Relaxed crystal structures

NaCd4P3 (R-3m), relaxed in rev-vdW-DF2:
{"group": "R-3m", "cell": {"a": 4.35, "c": 33.203}, "sites": [["Na", "3a", 0, 0, 0], ["Cd", "6c", 0, 0, 0.4028], ["Cd", "6c", 0, 0, 0.2007], ["P", "6c", 0, 0, 0.2791], ["P", "3b", 0, 0, 0.5]]}

NaZn4P3 (R-3m), relaxed in rev-vdW-DF2:
{"group": "R-3m", "cell": {"a": 4.011, "c": 32.001}, "sites": [["Na", "3a", 0, 0, 0], ["Zn", "6c", 0, 0, 0.4065], ["Zn", "6c", 0, 0, 0.1989], ["P", "6c", 0, 0, 0.2731], ["P", "3b", 0, 0, 0.5]]}

NaZn4P3 (P4/mmm), relaxed in rev-vdW-DF2:
{"group": "P4/mmm", "cell": {"a": 3.985, "c": 9.593}, "sites": [["Na", "1a", 0, 0, 0], ["Zn", "4i", 0, 0.5, 0.333], ["P", "2h", 0.5, 0.5, 0.1917], ["P", "1b", 0, 0, 0.5]]}

NaZnP (P63/mmc), relaxed in rev-vdW-DF2:
{"group": "P6_3/mmc", "cell": {"a": 4.03, "c": 8.53}, "sites": [["Na", "2a", 0, 0, 0], ["Zn", "2d", "1/3", "2/3", 0.75], ["P", "2c", "1/3", "2/3", 0.25]]}

KNaZn2P2 (Pmma), relaxed in rev-vdW-DF2:
{"group": "Pmma", "cell": {"a": 9.39, "b": 4.059, "c": 7.026}, "sites": [["Na", "2a", 0, 0, 0], ["K", "2d", 0, 0.5, 0.5], ["P", "2e", 0.25, 0, 0.3289], ["Zn", "2e", 0.25, 0, 0.6673], ["P", "2f", 0.25, 0.5, 0.8345], ["Zn", "2f", 0.25, 0.5, 0.1638]]}

RbNaZn2P2 (Pmma), relaxed in rev-vdW-DF2:
{"group": "Pmma", "cell": {"a": 9.862, "b": 4.073, "c": 7.062}, "sites": [["Na", "2a", 0, 0, 0], ["Rb", "2d", 0, 0.5, 0.5], ["P", "2e", 0.25, 0, 0.3257], ["Zn", "2e", 0.25, 0, 0.6664], ["P", "2f", 0.25, 0.5, 0.8343], ["Zn", "2f", 0.25, 0.5, 0.1619]]}

NaSnP (P63mc), relaxed in rev-vdW-DF2:
{"group": "P6_3mc", "cell": {"a": 3.885, "c": 12.049}, "sites": [["Na", "2a", 0, 0, 0], ["P", "2b", "1/3", "2/3", 0.1591], ["Sn", "2b", "1/3", "2/3", 0.7712]]}

NaSnP (P63mc), relaxed in rev-vdW-DF2:
{"group": "P6_3mc", "cell": {"a": 3.914, "c": 11.56}, "sites": [["Na", "2b", "1/3", "2/3", 0], ["P", "2b", "1/3", "2/3", 0.6632], ["Sn", "2a", 0, 0, 0.2785]]}

KNaCd2P2 (Pmma), relaxed in rev-vdW-DF2:
{"group": "Pmma", "cell": {"a": 9.106, "b": 4.395, "c": 7.593}, "sites": [["Na", "2a", 0, 0, 0], ["K", "2d", 0, 0.5, 0.5], ["P", "2e", 0.25, 0, 0.3295], ["Cd", "2e", 0.25, 0, 0.6682], ["P", "2f", 0.25, 0.5, 0.8342], ["Cd", "2f", 0.25, 0.5, 0.1633]]}

Na2CuP (Cmcm), relaxed in rev-vdW-DF2:
{"group": "Cmcm", "cell": {"a": 8.633, "b": 6.907, "c": 5.228}, "sites": [["Na", "8g", 0.174, 0.6431, 0.25], ["Cu", "4a", 0, 0, 0], ["P", "4c", 0, 0.2635, 0.25]]}

K2NaZn3P3 (P-62m), relaxed in rev-vdW-DF2:
{"group": "P-62m", "cell": {"a": 7.023, "c": 4.881}, "sites": [["Na", "1a", 0, 0, 0], ["K", "2c", "1/3", "2/3", 0], ["P", "3g", 0.3318, 0, 0.5], ["Zn", "3g", 0.6692, 0, 0.5]]}

Rb2NaZn3P3 (P-62m), relaxed in rev-vdW-DF2:
{"group": "P-62m", "cell": {"a": 7.06, "c": 5.114}, "sites": [["Na", "1a", 0, 0, 0], ["Rb", "2c", "1/3", "2/3", 0], ["P", "3g", 0.3309, 0, 0.5], ["Zn", "3g", 0.6705, 0, 0.5]]}
